Relaxed structures: Fm-3m Al(110) on P42/mnm IrO2(100)

4 cells of Al(110) on 3 of IrO2(100), with [1-10] along [01-1]; the film is strained by −2.7% and −2.7% in the plane and +3.0% along its normal. The learned potential PET-MAD placed the film on the substrate, for up to three pairs of terminations. DFT then relaxed up to 6 Å on each side of the interface, with the rest of the substrate held and the rest of the film rigid, and the same atoms of each slab alone.

The interface (Al36Ir18O36), relaxed in r2SCAN+rVV10:
90
Lattice="3.1588 4.4701 0 -6.3177 4.4701 0 0 0 40.32" pbc="T T F"
O -0.002 1.662 7.046
O -3.161 6.132 7.046
O -0.002 6.132 7.046
Ir -1.583 2.199 8.048
Ir -4.742 6.669 8.048
Ir -1.583 6.669 8.048
O -3.162 3.123 8.898
O -0.003 3.123 8.898
O -3.162 7.593 8.898
O -4.738 5.361 9.447
O -1.579 5.361 9.447
O 1.58 5.361 9.447
Ir 0 0.009 10.29
Ir -3.158 4.479 10.29
Ir 0 4.479 10.29
O -4.738 3.613 11.161
O -1.579 3.613 11.161
O 1.58 3.613 11.161
O 0 1.378 11.681
O -3.159 5.848 11.681
O 0 5.848 11.681
Ir -1.579 2.235 12.548
Ir 1.579 2.235 12.548
Ir -1.579 6.705 12.548
O -3.159 3.09 13.402
O 0 3.09 13.402
O -3.159 7.56 13.402
O -4.738 5.325 13.928
O -1.579 5.325 13.928
O 1.579 5.325 13.928
Ir -3.162 4.466 14.786
Ir 0.002 4.472 14.779
Ir -3.158 8.937 14.789
O -4.737 3.575 15.627
O -1.577 3.59 15.587
O 1.575 3.598 15.607
O -0.011 1.352 16.194
O -3.167 5.804 16.203
O 0.01 5.81 16.191
Ir -1.589 2.287 17.008
Ir 1.565 2.255 17.005
Ir -1.57 6.68 17.03
O -3.168 3.159 17.84
O -0.018 3.2 17.814
O -3.148 7.557 17.963
O -1.632 1.195 18.699
O -4.68 5.598 18.673
O -1.645 5.505 18.782
Ir -0.003 0.304 19.509
Ir -3.228 4.384 19.509
Ir 0.001 4.496 19.479
Al -3.181 6.729 19.583
O 1.757 3.392 20.199
O -1.828 7.853 20.303
O -1.581 3.501 20.442
Al -1.664 1.751 20.494
Al -4.828 4.783 21.494
Al 0.984 3.934 21.76
Al -2.092 4.441 22.004
Al -0.109 6.24 22.883
Al 1.378 2.039 23.465
Al 2.966 4.296 23.49
Al -3.859 4.1 24.252
Al -2.4 6.388 24.434
Al -1.068 2.129 24.632
Al 0.525 4.318 24.696
Al -1.788 4.316 26.123
Al -4.865 6.503 26.122
Al -0.2 6.553 26.108
Al -3.284 8.759 26.131
Al -0.943 2.08 27.558
Al -4.102 4.315 27.558
Al 0.637 4.315 27.558
Al -2.522 6.55 27.558
Al 1.426 2.08 29.024
Al -1.733 4.315 29.024
Al 3.005 4.315 29.024
Al -0.154 6.55 29.024
Al -0.942 2.078 30.445
Al -4.101 4.313 30.445
Al 0.637 4.313 30.445
Al -2.522 6.548 30.445
Al 1.425 2.074 31.922
Al -1.734 4.309 31.922
Al 3.004 4.309 31.922
Al -0.154 6.544 31.922
Al -0.945 2.074 33.317
Al -4.104 4.309 33.317
Al 0.634 4.309 33.317
Al -2.525 6.544 33.317

The strained slab of Fm-3m Al(110) alone (Al36), relaxed in r2SCAN+rVV10:
36
Lattice="3.1588 4.4701 0 -6.3177 4.4701 0 0 0 25.6" pbc="T T F"
Al -1.013 2.049 7.163
Al -4.172 4.285 7.163
Al 0.566 4.285 7.163
Al -2.593 6.52 7.163
Al 1.356 2.05 8.484
Al -1.803 4.285 8.484
Al 2.935 4.285 8.484
Al -0.223 6.52 8.484
Al -1.013 2.05 9.938
Al -4.172 4.285 9.938
Al 0.566 4.285 9.938
Al -2.592 6.52 9.938
Al 1.356 2.05 11.349
Al -1.803 4.285 11.349
Al 2.936 4.285 11.349
Al -0.223 6.52 11.349
Al -1.013 2.05 12.798
Al -4.172 4.285 12.798
Al 0.567 4.285 12.798
Al -2.592 6.52 12.798
Al 1.355 2.05 14.264
Al -1.803 4.285 14.264
Al 2.935 4.285 14.264
Al -0.224 6.52 14.264
Al -1.012 2.048 15.685
Al -4.171 4.283 15.685
Al 0.567 4.283 15.685
Al -2.592 6.518 15.685
Al 1.355 2.044 17.162
Al -1.804 4.279 17.162
Al 2.934 4.279 17.162
Al -0.224 6.515 17.162
Al -1.016 2.044 18.557
Al -4.175 4.279 18.557
Al 0.564 4.279 18.557
Al -2.595 6.514 18.557
